Relaxed surfaces of ThPt6B2 (P6/mmm)

Miller indices refer to the conventional cell with roughly a = 5.6 Å, c = 5.5 Å. A slab's termination, or an adsorbate's site, needn't be the most stable one. Unless it was free, the lattice is the bulk crystal's, which may come from another functional.

A (10-10) slab (4 B, 12 Pt and 2 Th atoms), relaxed in RPBE with the first 9 atoms held:
18
Lattice="5.6438 0 0 0 5.6479 0 0 0 23.772" pbc="T T F"
Pt 1.391 2.824 6.477
Pt 4.253 2.824 6.477
Th 0 0 6.785
B 2.822 2.824 8.026
Pt 1.401 1.412 9.006
Pt 4.243 1.412 9.006
Pt 1.401 4.236 9.006
Pt 4.243 4.236 9.006
B 2.822 0 9.821
Pt 1.407 0 11.467
Pt 4.237 0 11.467
Th 0 2.824 11.538
B 2.822 0 13.153
Pt 1.37 1.426 13.903
Pt 4.274 1.426 13.903
Pt 1.37 4.222 13.903
Pt 4.274 4.222 13.903
B 2.822 2.824 14.333

A (10-10) slab with C added as an adsorbate (4 B, 1 C, 12 Pt and 2 Th atoms), relaxed in RPBE with the first 9 atoms held:
19
Lattice="5.6438 0 0 0 5.6479 0 0 0 23.772" pbc="T T F"
B 2.822 2.824 6.977
Pt 1.367 1.429 7.404
Pt 4.277 1.429 7.404
Pt 1.367 4.219 7.404
Pt 4.277 4.219 7.404
B 2.822 0 8.132
Pt 1.401 0 9.821
Pt 4.243 0 9.821
Th 0 2.824 9.821
B 2.822 5.592 11.448
Pt 1.421 1.357 12.301
Pt 4.223 1.357 12.301
Pt 1.423 4.161 12.291
Pt 4.22 4.161 12.291
B 2.822 2.795 13.221
Th 0 5.541 14.575
Pt 1.418 2.486 14.876
Pt 4.225 2.486 14.876
C 0 3.419 15.834

A (10-10) slab with CH3 added as an adsorbate (4 B, 1 C, 3 H, 12 Pt and 2 Th atoms), relaxed in RPBE with the first 9 atoms held:
22
Lattice="5.6438 0 0 0 5.6479 0 0 0 23.772" pbc="T T F"
Pt 1.391 2.824 6.477
Pt 4.253 2.824 6.477
Th 0 0 6.785
B 2.822 2.824 8.026
Pt 1.401 1.412 9.006
Pt 4.243 1.412 9.006
Pt 1.401 4.236 9.006
Pt 4.243 4.236 9.006
B 2.822 0 9.821
Pt 1.406 0 11.466
Pt 4.233 0 11.467
Th 5.638 2.824 11.575
B 2.812 0 13.177
Pt 1.368 1.452 13.876
Pt 4.245 1.451 13.88
Pt 1.368 4.196 13.876
Pt 4.245 4.197 13.88
B 2.812 2.824 14.876
C 2.79 2.824 16.49
H 2.262 1.94 16.883
H 3.803 2.824 16.918
H 2.262 3.708 16.883

A (10-10) slab with CH3 added as an adsorbate (4 B, 1 C, 3 H, 12 Pt and 2 Th atoms), relaxed in RPBE with the first 9 atoms held:
22
Lattice="5.6438 0 0 0 5.6479 0 0 0 23.772" pbc="T T F"
B 2.822 2.824 6.977
Pt 1.367 1.429 7.404
Pt 4.277 1.429 7.404
Pt 1.367 4.219 7.404
Pt 4.277 4.219 7.404
B 2.822 0 8.132
Pt 1.401 0 9.821
Pt 4.243 0 9.821
Th 0 2.824 9.821
B 2.8 0.002 11.445
Pt 1.394 1.424 12.333
Pt 4.195 1.426 12.279
Pt 1.392 4.23 12.334
Pt 4.193 4.228 12.284
B 2.796 2.826 13.291
Th 5.575 0.007 14.473
Pt 4.186 2.821 14.823
Pt 1.304 2.826 14.902
C 1.359 2.856 17.005
H 1.896 3.758 17.334
H 1.931 1.986 17.358
H 0.365 2.843 17.473
